Relaxed structures from a DFT study of these cases:
- tetrakis(dimethylamido)molybdenum adsorbed on a full inhibitor layer of aniline (bound by aniline → C6H6N* + ½ H2; 4.5 per nm²) on bare TiN(100)
- the reaction [C6H6N]* + Mo(NMe2)4 → NMe2* + [C6H6N]Mo(NMe2)3 (Mo(NMe2)4 = tetrakis(dimethylamido)molybdenum) at a full inhibitor layer of aniline (bound by aniline → C6H6N* + ½ H2; 4.5 per nm²) on bare TiN(100)
- the reaction Mo(NMe2)4 → C8H23MoN4* + H* (by C-H scission, on the surface's metal atoms; Mo(NMe2)4 = tetrakis(dimethylamido)molybdenum) at a full inhibitor layer of aniline (bound by aniline → C6H6N* + ½ H2; 4.5 per nm²) on bare TiN(100)
- tetrakis(dimethylamido)molybdenum adsorbed on a full inhibitor layer of aniline (bound by aniline → C6H6N* + ½ H2; 4.5 per nm²), less one molecule per cell, on bare TiN(100)
- the reaction Mo(NMe2)4 → C8H23MoN4* + H* (by C-H scission, on the surface's metal atoms; Mo(NMe2)4 = tetrakis(dimethylamido)molybdenum) at a full inhibitor layer of aniline (bound by aniline → C6H6N* + ½ H2; 4.5 per nm²), less one molecule per cell, on bare TiN(100)
- the reaction [C6H5N]H* + Mo(NMe2)4 → [C6H5N]Mo(NMe2)3* + HNMe2 (Mo(NMe2)4 = tetrakis(dimethylamido)molybdenum) at a full inhibitor layer of aniline (bound by aniline → C6H6N* + ½ H2; 4.5 per nm²), less one molecule per cell, on bare TiN(100)

They can include metastable forms and reference structures, such as a clean host or a free molecule. Learned potentials proposed many of the starting structures, and made any amorphous part.

A slab (C50H66MoN91Ti80), relaxed in r2SCAN+rVV10 with the first 80 atoms held:
288
Lattice="13.3585 0 0 0 13.3585 0 0 0 30" pbc="T T F"
N 0 0 6
N 6.679 0 6
Ti 4.676 0.668 6
Ti 11.355 0.668 6
N 2.672 1.336 6
N 9.351 1.336 6
Ti 0.668 2.004 6
Ti 7.347 2.004 6
N 5.343 2.672 6
N 12.023 2.672 6
Ti 3.34 3.34 6
Ti 10.019 3.34 6
N 1.336 4.008 6
N 8.015 4.008 6
Ti 6.011 4.676 6
Ti 12.691 4.676 6
N 4.008 5.343 6
N 10.687 5.343 6
Ti 2.004 6.011 6
Ti 8.683 6.011 6
N 0 6.679 6
N 6.679 6.679 6
Ti 4.676 7.347 6
Ti 11.355 7.347 6
N 2.672 8.015 6
N 9.351 8.015 6
Ti 0.668 8.683 6
Ti 7.347 8.683 6
N 5.343 9.351 6
N 12.023 9.351 6
Ti 3.34 10.019 6
Ti 10.019 10.019 6
N 1.336 10.687 6
N 8.015 10.687 6
Ti 6.011 11.355 6
Ti 12.691 11.355 6
N 4.008 12.023 6
N 10.687 12.023 6
Ti 2.004 12.691 6
Ti 8.683 12.691 6
Ti 0 0 8.112
Ti 6.679 0 8.112
N 4.676 0.668 8.112
N 11.355 0.668 8.112
Ti 2.672 1.336 8.112
Ti 9.351 1.336 8.112
N 0.668 2.004 8.112
N 7.347 2.004 8.112
Ti 5.343 2.672 8.112
Ti 12.023 2.672 8.112
N 3.34 3.34 8.112
N 10.019 3.34 8.112
Ti 1.336 4.008 8.112
Ti 8.015 4.008 8.112
N 6.011 4.676 8.112
N 12.691 4.676 8.112
Ti 4.008 5.343 8.112
Ti 10.687 5.343 8.112
N 2.004 6.011 8.112
N 8.683 6.011 8.112
Ti 0 6.679 8.112
Ti 6.679 6.679 8.112
N 4.676 7.347 8.112
N 11.355 7.347 8.112
Ti 2.672 8.015 8.112
Ti 9.351 8.015 8.112
N 0.668 8.683 8.112
N 7.347 8.683 8.112
Ti 5.343 9.351 8.112
Ti 12.023 9.351 8.112
N 3.34 10.019 8.112
N 10.019 10.019 8.112
Ti 1.336 10.687 8.112
Ti 8.015 10.687 8.112
N 6.011 11.355 8.112
N 12.691 11.355 8.112
Ti 4.008 12.023 8.112
Ti 10.687 12.023 8.112
N 2.004 12.691 8.112
N 8.683 12.691 8.112
N 0.002 0.006 10.238
Ti 11.345 0.632 10.235
Ti 4.7 0.655 10.215
N 2.68 1.331 10.232
N 9.356 1.331 10.243
Ti 0.68 2.036 10.217
Ti 7.357 1.995 10.239
N 5.344 2.677 10.238
N 12.017 2.672 10.242
Ti 3.317 3.351 10.218
Ti 9.997 3.354 10.217
Ti 6.056 4.689 10.225
Ti 12.726 4.694 10.225
N 4.004 5.342 10.244
N 10.685 5.346 10.246
Ti 1.955 5.998 10.222
Ti 8.643 6.002 10.216
Ti 4.688 7.331 10.215
Ti 11.372 7.34 10.229
N 2.67 8.006 10.228
N 9.355 8.017 10.237
Ti 0.665 8.687 10.238
Ti 7.345 8.669 10.23
N 5.339 9.356 10.235
N 12.015 9.351 10.244
Ti 3.316 10.028 10.21
Ti 12.706 11.342 10.234
Ti 6.044 11.375 10.245
N 4.014 12.022 10.239
Ti 1.992 12.673 10.223
Ti 8.67 12.679 10.248
N 6.686 0.004 10.266
N 1.337 4.008 10.252
N 8.018 3.998 10.253
N 6.672 6.684 10.252
N 13.352 6.689 10.263
Ti 10.013 10.061 10.252
N 1.335 10.683 10.258
N 8.015 10.678 10.251
N 10.69 12.022 10.268
Ti 2.679 1.349 12.221
Ti 9.357 1.337 12.234
Ti 5.355 2.662 12.218
Ti 12.031 2.669 12.221
Ti 3.992 5.338 12.231
Ti 10.678 5.345 12.233
Ti 2.647 8.016 12.217
Ti 9.331 8.011 12.222
Ti 5.341 9.341 12.213
Ti 12.034 9.358 12.249
Ti 4.004 12.029 12.237
Ti 0.004 13.357 12.221
N 4.653 0.671 12.323
N 0.664 1.996 12.344
N 3.363 3.329 12.335
N 10.041 3.329 12.341
N 5.999 4.676 12.313
N 12.676 4.676 12.341
N 2.011 6.014 12.326
N 8.687 6.025 12.309
N 4.633 7.347 12.308
N 11.322 7.347 12.34
N 0.67 8.691 12.349
N 7.336 8.676 12.35
N 3.364 10.01 12.305
N 12.707 11.357 12.341
N 11.366 0.683 12.374
N 7.354 2.014 12.353
N 10.027 10.01 12.364
Ti 8.016 10.675 12.351
N 6.004 11.35 12.373
Ti 10.703 12.026 12.417
N 2.008 12.708 12.354
N 8.697 12.691 12.361
Ti 1.354 3.988 12.501
Ti 8.048 4.011 12.496
Ti 6.636 6.676 12.481
Ti 13.324 6.663 12.503
Ti 1.385 10.694 12.488
Ti 6.653 13.345 12.509
H 3.085 8.478 14.241
H 2.167 1.459 14.427
H 9.674 8.472 14.421
N 6.555 0.208 14.51
N 1.423 4.049 14.479
N 8.132 4.265 14.455
H 5.294 4.369 14.454
N 6.464 6.791 14.48
N 13.294 6.824 14.502
N 1.618 10.743 14.505
H 11.798 4.593 14.636
H 7.839 5.226 14.639
H 11.37 9.478 14.602
N 8.179 10.697 14.641
H 9.078 11.189 14.63
H 9.02 1.765 14.705
H 5.224 11.245 14.656
H 11.99 12.712 14.662
H 7.011 1.079 14.772
H 1.151 4.984 14.782
H 0.512 7.617 14.773
H 6.875 7.659 14.813
C 11.009 12.238 14.82
H 1.338 11.625 14.926
H 7.495 11.381 14.965
H 12.861 10.281 15.142
H 10.247 12.99 15.079
C 2.608 8.623 15.206
C 2.141 1.919 15.411
C 5.242 4.883 15.405
C 9.126 8.538 15.356
C 11.845 10.011 15.442
C 1.72 3.259 15.546
C 5.811 6.168 15.518
C 1.95 9.841 15.478
H 12.975 0.895 15.568
C 8.814 2.278 15.643
C 8.345 3.602 15.618
C 11.892 5.137 15.571
C 12.664 6.317 15.608
C 8.307 9.635 15.602
C 5.198 11.84 15.565
C 5.849 13.094 15.585
H 11.441 1.782 15.67
N 11.045 11.168 15.786
H 3.318 6.738 15.918
H 10.023 6.752 16.126
C 12.324 1.463 16.237
C 2.851 7.676 16.19
C 9.38 7.596 16.343
H 11.875 9.307 16.273
H 2.786 0.111 16.357
H 4.353 3.217 16.404
C 2.442 1.129 16.508
H 12.872 2.352 16.548
C 4.746 4.22 16.518
H 10.745 3.714 16.67
C 11.328 4.622 16.729
H 4.199 10.319 16.68
C 4.625 11.313 16.715
C 5.8 0.465 16.797
H 9.36 0.597 16.816
H 6.26 1.447 16.835
C 9.019 1.622 16.84
C 5.751 6.778 16.785
C 7.692 9.735 16.846
C 1.65 10.086 16.836
C 1.601 3.754 16.866
C 8.105 4.22 16.866
H 7.742 5.239 16.877
C 12.813 6.945 16.864
H 0.049 7.848 16.918
H 6.102 7.794 16.878
H 1.275 4.78 17.007
H 6.999 10.543 17.028
H 1.193 11.036 17.085
H 8.178 12.288 17.323
N 11.959 0.679 17.405
Mo 11.264 12.232 17.403
C 2.53 7.938 17.514
C 8.832 7.753 17.61
C 2.321 1.642 17.797
C 4.77 4.814 17.776
C 1.961 9.169 17.825
C 5.266 6.107 17.893
C 7.984 8.825 17.853
C 4.63 12.024 17.909
C 5.211 13.293 17.928
C 1.892 2.96 17.958
C 11.499 5.247 17.959
C 12.25 6.417 18.012
C 8.792 2.246 18.061
C 8.321 3.556 18.055
H 2.728 7.202 18.281
H 9.052 7.027 18.383
C 8.366 12.311 18.394
C 12.056 1.423 18.65
H 11.428 2.318 18.612
H 4.397 4.277 18.639
N 12.462 11.332 18.622
H 0.633 12.776 18.615
H 2.573 1.03 18.654
N 9.78 12.224 18.687
H 5.207 0.522 18.84
H 13.092 1.737 18.821
H 7.513 8.941 18.823
H 4.183 11.599 18.801
H 7.934 13.239 18.783
H 11.046 4.831 18.851
H 5.263 6.611 18.855
H 1.743 9.398 18.861
H 7.824 11.479 18.859
H 8.974 1.721 18.99
H 1.791 3.38 18.954
H 8.118 4.068 18.99
H 12.399 6.925 18.959
H 12.788 9.293 18.992
H 11.087 9.777 18.956
C 0.298 11.922 19.201
C 12.087 10.085 19.272
H 1.118 11.203 19.27
H 11.732 0.81 19.492
C 9.961 12.238 20.131
H 0.085 12.262 20.226
H 12.1 10.182 20.367
H 11.013 12.24 20.409
H 9.481 11.364 20.593
H 9.491 13.131 20.568

A slab (C50H66MoN91Ti80, net moment 1 μB), relaxed in r2SCAN+rVV10 with the first 80 atoms held:
288
Lattice="13.3585 0 0 0 13.3585 0 0 0 30" pbc="T T F"
N 0 0 6
N 6.679 0 6
Ti 4.676 0.668 6
Ti 11.355 0.668 6
N 2.672 1.336 6
N 9.351 1.336 6
Ti 0.668 2.004 6
Ti 7.347 2.004 6
N 5.343 2.672 6
N 12.023 2.672 6
Ti 3.34 3.34 6
Ti 10.019 3.34 6
N 1.336 4.008 6
N 8.015 4.008 6
Ti 6.011 4.676 6
Ti 12.691 4.676 6
N 4.008 5.343 6
N 10.687 5.343 6
Ti 2.004 6.011 6
Ti 8.683 6.011 6
N 0 6.679 6
N 6.679 6.679 6
Ti 4.676 7.347 6
Ti 11.355 7.347 6
N 2.672 8.015 6
N 9.351 8.015 6
Ti 0.668 8.683 6
Ti 7.347 8.683 6
N 5.343 9.351 6
N 12.023 9.351 6
Ti 3.34 10.019 6
Ti 10.019 10.019 6
N 1.336 10.687 6
N 8.015 10.687 6
Ti 6.011 11.355 6
Ti 12.691 11.355 6
N 4.008 12.023 6
N 10.687 12.023 6
Ti 2.004 12.691 6
Ti 8.683 12.691 6
Ti 0 0 8.112
Ti 6.679 0 8.112
N 4.676 0.668 8.112
N 11.355 0.668 8.112
Ti 2.672 1.336 8.112
Ti 9.351 1.336 8.112
N 0.668 2.004 8.112
N 7.347 2.004 8.112
Ti 5.343 2.672 8.112
Ti 12.023 2.672 8.112
N 3.34 3.34 8.112
N 10.019 3.34 8.112
Ti 1.336 4.008 8.112
Ti 8.015 4.008 8.112
N 6.011 4.676 8.112
N 12.691 4.676 8.112
Ti 4.008 5.343 8.112
Ti 10.687 5.343 8.112
N 2.004 6.011 8.112
N 8.683 6.011 8.112
Ti 0 6.679 8.112
Ti 6.679 6.679 8.112
N 4.676 7.347 8.112
N 11.355 7.347 8.112
Ti 2.672 8.015 8.112
Ti 9.351 8.015 8.112
N 0.668 8.683 8.112
N 7.347 8.683 8.112
Ti 5.343 9.351 8.112
Ti 12.023 9.351 8.112
N 3.34 10.019 8.112
N 10.019 10.019 8.112
Ti 1.336 10.687 8.112
Ti 8.015 10.687 8.112
N 6.011 11.355 8.112
N 12.691 11.355 8.112
Ti 4.008 12.023 8.112
Ti 10.687 12.023 8.112
N 2.004 12.691 8.112
N 8.683 12.691 8.112
N 0.002 0.006 10.238
Ti 11.346 0.634 10.237
Ti 4.7 0.655 10.215
N 2.68 1.331 10.232
N 9.356 1.331 10.243
Ti 0.68 2.036 10.217
Ti 7.357 1.995 10.239
N 5.344 2.677 10.238
N 12.018 2.672 10.242
Ti 3.317 3.351 10.218
Ti 9.997 3.354 10.217
Ti 6.055 4.689 10.225
Ti 12.726 4.694 10.225
N 4.004 5.342 10.243
N 10.685 5.347 10.246
Ti 1.955 5.998 10.222
Ti 8.643 6.002 10.216
Ti 4.688 7.331 10.214
Ti 11.373 7.34 10.229
N 2.67 8.006 10.227
N 9.355 8.017 10.237
Ti 0.664 8.687 10.239
Ti 7.345 8.669 10.23
N 5.339 9.356 10.235
N 12.015 9.351 10.243
Ti 3.315 10.028 10.209
Ti 12.707 11.341 10.234
Ti 6.044 11.375 10.245
N 4.014 12.022 10.239
Ti 1.993 12.673 10.223
Ti 8.668 12.68 10.248
N 6.686 0.004 10.266
N 1.337 4.008 10.253
N 8.018 3.999 10.253
N 6.672 6.684 10.252
N 13.352 6.689 10.263
Ti 10.011 10.059 10.252
N 1.335 10.683 10.259
N 8.015 10.678 10.25
N 10.689 12.022 10.269
Ti 0.005 -0.001 12.22
Ti 2.68 1.349 12.22
Ti 9.358 1.338 12.234
Ti 5.355 2.662 12.217
Ti 12.031 2.669 12.221
Ti 3.992 5.338 12.23
Ti 10.678 5.345 12.233
Ti 2.647 8.016 12.215
Ti 9.331 8.011 12.223
Ti 5.34 9.341 12.213
Ti 12.034 9.358 12.248
Ti 4.005 12.03 12.236
N 4.654 0.672 12.323
N 0.665 1.996 12.344
N 3.364 3.329 12.334
N 10.041 3.329 12.342
N 5.999 4.676 12.312
N 12.677 4.676 12.342
N 2.011 6.014 12.326
N 8.687 6.026 12.309
N 4.633 7.347 12.307
N 11.323 7.347 12.341
N 0.67 8.691 12.349
N 7.335 8.675 12.35
N 3.364 10.01 12.305
Ti 8.014 10.674 12.349
N 12.706 11.357 12.345
N 11.367 0.682 12.379
N 7.354 2.015 12.352
N 10.027 10.01 12.365
N 6.003 11.35 12.373
Ti 10.703 12.027 12.396
N 2.009 12.708 12.354
N 8.696 12.691 12.362
Ti 1.355 3.988 12.5
Ti 8.048 4.011 12.493
Ti 6.636 6.676 12.48
Ti 13.324 6.662 12.502
Ti 1.386 10.694 12.486
Ti 6.655 13.345 12.505
H 3.066 8.466 14.243
H 2.19 1.463 14.424
H 9.684 8.487 14.419
N 6.562 0.218 14.51
N 1.428 4.047 14.481
N 8.132 4.273 14.453
H 5.294 4.364 14.452
N 6.458 6.789 14.481
N 13.298 6.825 14.503
N 1.627 10.748 14.506
H 11.8 4.598 14.638
H 7.835 5.233 14.633
H 11.411 9.446 14.604
N 8.162 10.688 14.642
H 9.058 11.183 14.633
H 9.036 1.781 14.716
H 5.224 11.259 14.658
H 11.974 12.672 14.683
H 7.018 1.09 14.768
H 1.153 4.981 14.784
H 0.517 7.619 14.772
H 6.865 7.658 14.816
H 1.363 11.637 14.924
C 10.992 12.218 14.87
H 7.472 11.365 14.965
H 12.864 10.316 15.145
H 10.209 12.956 15.089
C 2.604 8.624 15.212
C 2.156 1.92 15.41
C 5.241 4.876 15.404
C 9.131 8.539 15.353
C 11.861 10 15.444
H 12.981 0.9 15.483
C 1.728 3.257 15.546
C 5.804 6.163 15.518
C 1.96 9.85 15.482
H 11.44 1.775 15.607
C 8.348 3.617 15.619
C 11.901 5.138 15.576
C 12.675 6.316 15.611
C 8.296 9.624 15.6
C 5.205 11.854 15.568
C 5.86 13.106 15.587
C 8.824 2.296 15.651
N 11.002 11.118 15.787
H 3.306 6.737 15.927
H 10.049 6.763 16.12
C 12.331 1.457 16.161
C 2.85 7.68 16.198
C 9.394 7.597 16.336
H 11.917 9.297 16.273
H 2.806 0.111 16.352
H 4.362 3.204 16.401
C 2.455 1.128 16.505
H 12.875 2.346 16.476
C 4.749 4.209 16.516
H 10.753 3.715 16.674
C 11.34 4.62 16.734
H 4.21 10.332 16.685
C 4.637 11.325 16.72
C 5.815 0.476 16.8
H 9.388 0.63 16.835
H 6.276 1.458 16.837
C 5.74 6.771 16.786
C 7.677 9.714 16.842
C 1.678 10.105 16.842
C 9.032 1.648 16.853
C 1.604 3.749 16.867
C 8.106 4.242 16.864
H 7.74 5.259 16.869
C 12.832 6.94 16.87
H 0.073 7.839 16.925
H 6.085 7.789 16.88
H 1.273 4.773 17.011
H 6.975 10.513 17.026
H 1.239 11.064 17.092
N 11.981 0.66 17.326
H 8.225 12.254 17.265
Mo 11.287 12.213 17.376
C 2.544 7.953 17.524
C 8.84 7.743 17.602
C 2.328 1.637 17.795
C 4.772 4.8 17.776
C 7.978 8.803 17.846
C 1.99 9.19 17.833
C 5.26 6.096 17.893
C 4.648 12.035 17.915
C 5.23 13.304 17.932
C 1.894 2.952 17.958
C 11.517 5.242 17.965
C 12.272 6.41 18.018
C 8.797 2.276 18.07
C 8.32 3.585 18.057
H 2.744 7.219 18.293
C 8.397 12.308 18.339
H 9.066 7.017 18.373
H 11.426 2.289 18.54
C 12.068 1.405 18.574
H 4.403 4.26 18.638
N 12.486 11.317 18.601
H 0.63 12.789 18.64
H 2.583 1.024 18.652
H 13.099 1.733 18.742
N 9.805 12.218 18.658
H 7.965 13.249 18.693
H 5.229 0.533 18.845
H 7.501 8.91 18.815
H 7.845 11.49 18.817
H 4.206 11.61 18.809
H 11.067 4.824 18.858
H 5.256 6.599 18.856
H 1.789 9.428 18.871
H 11.131 9.73 18.862
H 8.976 1.756 19.002
H 1.789 3.369 18.955
H 8.112 4.101 18.989
H 12.428 6.914 18.967
H 12.838 9.284 18.972
C 12.107 10.06 19.224
C 0.3 11.922 19.21
H 1.131 11.216 19.279
H 11.757 0.786 19.417
C 9.974 12.271 20.1
H 0.064 12.243 20.235
H 12.068 10.151 20.318
H 11.023 12.256 20.388
H 9.519 13.183 20.511
H 9.473 11.417 20.578

A slab (C50H66MoN91Ti80), relaxed in r2SCAN+rVV10 with the first 80 atoms held:
288
Lattice="13.3585 0 0 0 13.3585 0 0 0 30" pbc="T T F"
N 0 0 6
N 6.679 0 6
Ti 4.676 0.668 6
Ti 11.355 0.668 6
N 2.672 1.336 6
N 9.351 1.336 6
Ti 0.668 2.004 6
Ti 7.347 2.004 6
N 5.343 2.672 6
N 12.023 2.672 6
Ti 3.34 3.34 6
Ti 10.019 3.34 6
N 1.336 4.008 6
N 8.015 4.008 6
Ti 6.011 4.676 6
Ti 12.691 4.676 6
N 4.008 5.343 6
N 10.687 5.343 6
Ti 2.004 6.011 6
Ti 8.683 6.011 6
N 0 6.679 6
N 6.679 6.679 6
Ti 4.676 7.347 6
Ti 11.355 7.347 6
N 2.672 8.015 6
N 9.351 8.015 6
Ti 0.668 8.683 6
Ti 7.347 8.683 6
N 5.343 9.351 6
N 12.023 9.351 6
Ti 3.34 10.019 6
Ti 10.019 10.019 6
N 1.336 10.687 6
N 8.015 10.687 6
Ti 6.011 11.355 6
Ti 12.691 11.355 6
N 4.008 12.023 6
N 10.687 12.023 6
Ti 2.004 12.691 6
Ti 8.683 12.691 6
Ti 0 0 8.112
Ti 6.679 0 8.112
N 4.676 0.668 8.112
N 11.355 0.668 8.112
Ti 2.672 1.336 8.112
Ti 9.351 1.336 8.112
N 0.668 2.004 8.112
N 7.347 2.004 8.112
Ti 5.343 2.672 8.112
Ti 12.023 2.672 8.112
N 3.34 3.34 8.112
N 10.019 3.34 8.112
Ti 1.336 4.008 8.112
Ti 8.015 4.008 8.112
N 6.011 4.676 8.112
N 12.691 4.676 8.112
Ti 4.008 5.343 8.112
Ti 10.687 5.343 8.112
N 2.004 6.011 8.112
N 8.683 6.011 8.112
Ti 0 6.679 8.112
Ti 6.679 6.679 8.112
N 4.676 7.347 8.112
N 11.355 7.347 8.112
Ti 2.672 8.015 8.112
Ti 9.351 8.015 8.112
N 0.668 8.683 8.112
N 7.347 8.683 8.112
Ti 5.343 9.351 8.112
Ti 12.023 9.351 8.112
N 3.34 10.019 8.112
N 10.019 10.019 8.112
Ti 1.336 10.687 8.112
Ti 8.015 10.687 8.112
N 6.011 11.355 8.112
N 12.691 11.355 8.112
Ti 4.008 12.023 8.112
Ti 10.687 12.023 8.112
N 2.004 12.691 8.112
N 8.683 12.691 8.112
N 0 0.001 10.236
Ti 4.697 0.664 10.224
Ti 11.37 0.66 10.223
N 2.678 1.337 10.243
N 9.355 1.332 10.229
Ti 0.679 2.036 10.221
Ti 7.35 2.013 10.239
N 12.019 2.673 10.237
Ti 10.001 3.354 10.221
Ti 12.732 4.669 10.23
N 10.688 5.341 10.242
Ti 1.959 5.99 10.246
Ti 8.634 6.002 10.225
Ti 4.702 7.32 10.231
Ti 11.39 7.323 10.215
N 2.679 7.999 10.24
N 9.358 8.008 10.236
Ti 0.671 8.67 10.208
Ti 7.342 8.682 10.221
N 12.012 9.348 10.229
N 5.334 9.358 10.239
Ti 3.306 10.029 10.227
Ti 9.978 10.037 10.218
Ti 12.733 11.34 10.228
Ti 6.054 11.37 10.235
N 4.012 12.023 10.244
N 10.687 12.021 10.239
Ti 1.98 12.682 10.225
Ti 8.642 12.687 10.215
N 6.675 0.011 10.266
N 5.336 2.684 10.253
Ti 3.312 3.365 10.255
N 1.341 4.011 10.268
N 8.018 4.004 10.265
Ti 6.047 4.691 10.254
N 4.006 5.343 10.253
N -0.001 6.674 10.256
N 6.677 6.684 10.284
N 1.338 10.678 10.25
N 8.012 10.687 10.252
Ti 9.359 1.345 12.212
Ti 2.653 1.361 12.243
Ti 5.359 2.668 12.242
Ti 10.69 5.324 12.222
Ti 2.659 8.015 12.219
Ti 9.356 8.022 12.216
Ti 5.336 9.351 12.216
Ti 12.033 9.354 12.209
Ti 3.988 12.032 12.232
Ti 10.683 12.021 12.224
N 4.638 0.671 12.325
N 11.343 0.651 12.313
N 0.672 1.998 12.253
N 7.358 2.023 12.335
Ti 12.044 2.642 12.253
N 10.048 3.321 12.323
N 12.662 4.672 12.349
Ti 4.013 5.348 12.266
N 8.7 6.021 12.333
N 4.656 7.358 12.341
N 11.342 7.351 12.314
N 0.669 8.669 12.256
N 7.354 8.701 12.266
N 10.02 10.01 12.336
N 2.01 12.68 12.32
N 8.703 12.705 12.319
Ti 13.355 13.306 12.27
N 3.356 3.337 12.4
N 6.021 4.694 12.4
N 1.99 6.01 12.41
N 3.348 10.009 12.369
N 12.675 11.336 12.363
N 6.004 11.359 12.374
Ti 6.649 0.003 12.497
Ti 8.055 4.013 12.522
Ti 13.301 6.694 12.533
Ti 1.359 10.638 12.479
Ti 8.041 10.695 12.516
Ti 6.682 6.691 12.558
Ti 1.317 4.047 12.686
H 7.037 8.257 14.316
H 9.059 1.524 14.441
N 6.568 0.368 14.473
N 8.333 4.12 14.528
H 4.803 5.385 14.466
H 10.514 6.71 14.471
N 13.218 6.938 14.504
N 6.794 7.291 14.532
H 10.661 10.398 14.504
N 1.199 10.476 14.471
N 8.004 10.751 14.506
H 3.135 8.604 14.64
H 7.156 1.162 14.701
N 1.219 3.832 14.674
H 3.034 5.723 14.722
H 0.393 11.032 14.717
H 4.854 11.667 14.676
C 12.703 2.258 14.827
C 0.731 2.543 14.83
H 11.991 3.076 14.771
H 3.282 3.522 14.79
H 8.189 5.079 14.835
H 7.066 11.017 14.799
H 0.808 7.046 14.861
H 11.206 0.745 14.968
C 12.26 0.956 14.958
C 1.629 1.452 14.966
H 2.701 1.635 14.999
C 13.158 13.254 15.046
C 1.172 0.147 15.065
H 5.67 3.284 15.108
C 3.952 5.332 15.168
H 12.739 12.274 15.208
H 1.881 12.693 15.156
C 9.108 1.988 15.424
C 10.937 7.114 15.384
C 10.255 10.737 15.449
C 12.333 7.279 15.5
C 8.752 3.342 15.573
N 3.709 3.958 15.609
C 2.756 8.978 15.59
C 1.767 9.983 15.606
C 8.861 10.909 15.569
C 5.103 12.164 15.613
C 5.992 13.256 15.612
H 12.356 4.776 15.826
C 4.922 3.197 15.912
C 6.662 7.25 15.903
H 4.656 2.151 16.05
H 4.227 5.971 16
H 6.628 5.12 16.112
H 6.628 9.388 16.101
H 9.675 0.136 16.333
H 9.023 7.247 16.321
C 10.089 7.387 16.447
H 12.139 10.645 16.437
C 9.456 1.184 16.5
C 11.089 10.884 16.546
C 6.616 6.06 16.643
C 6.633 8.453 16.645
H 11.301 3.629 16.712
C 12.812 7.741 16.742
H 4.112 7.781 16.719
H 5.399 3.541 16.829
Mo 1.641 3.854 16.786
C 12.061 4.409 16.806
C 3.314 8.507 16.768
H 3.961 10.792 16.764
C 4.607 11.65 16.801
C 6.292 0.477 16.87
H 6.954 1.333 16.902
C 8.839 3.847 16.895
H 0.523 7.864 16.865
C 1.386 10.479 16.878
C 8.37 11.234 16.851
H 0.654 11.277 16.928
H 7.303 11.357 16.988
H 8.677 4.903 17.056
H 11.608 5.237 17.363
H 0.377 1.218 17.487
N 13.215 3.9 17.514
H 1.837 0.219 17.64
C 10.584 7.827 17.668
C 9.477 1.694 17.79
N 2.169 2.286 17.814
H 4.278 4.904 17.834
C 11.958 8.002 17.799
C 10.592 11.24 17.793
C 9.216 11.405 17.932
C 1.327 1.119 18.009
C 9.166 3.041 17.969
N 2.21 5.272 18.005
C 6.628 6.073 18.031
C 6.626 8.462 18.026
C 2.924 9.011 18.006
C 1.946 10 18.047
C 4.962 12.193 18.03
C 5.807 13.302 18.047
H 3.866 6.5 18.444
H 4.067 2.947 18.457
C 3.577 5.447 18.456
H 0.308 6.011 18.55
H 9.907 8.051 18.483
H 6.616 9.415 18.544
H 9.724 1.052 18.627
H 6.641 5.126 18.563
H 11.256 11.341 18.644
H 3.758 1.223 18.67
C 3.305 2.218 18.712
C 6.637 7.266 18.742
H 12.377 8.356 18.737
H 12.133 2.707 18.852
C 12.845 3.541 18.876
C 1.341 6.06 18.87
H 1.646 7.11 18.86
H 3.406 8.667 18.913
H 8.79 11.666 18.895
H 4.58 11.761 18.948
H 6.098 0.398 18.989
H 9.213 3.486 18.958
H 1.634 10.422 18.997
H 1.128 0.967 19.079
H 12.343 4.377 19.377
H 0.363 3.256 19.455
H 3.688 5.093 19.491
H 2.988 2.4 19.75
H 6.652 7.266 19.826
H 1.425 5.699 19.905
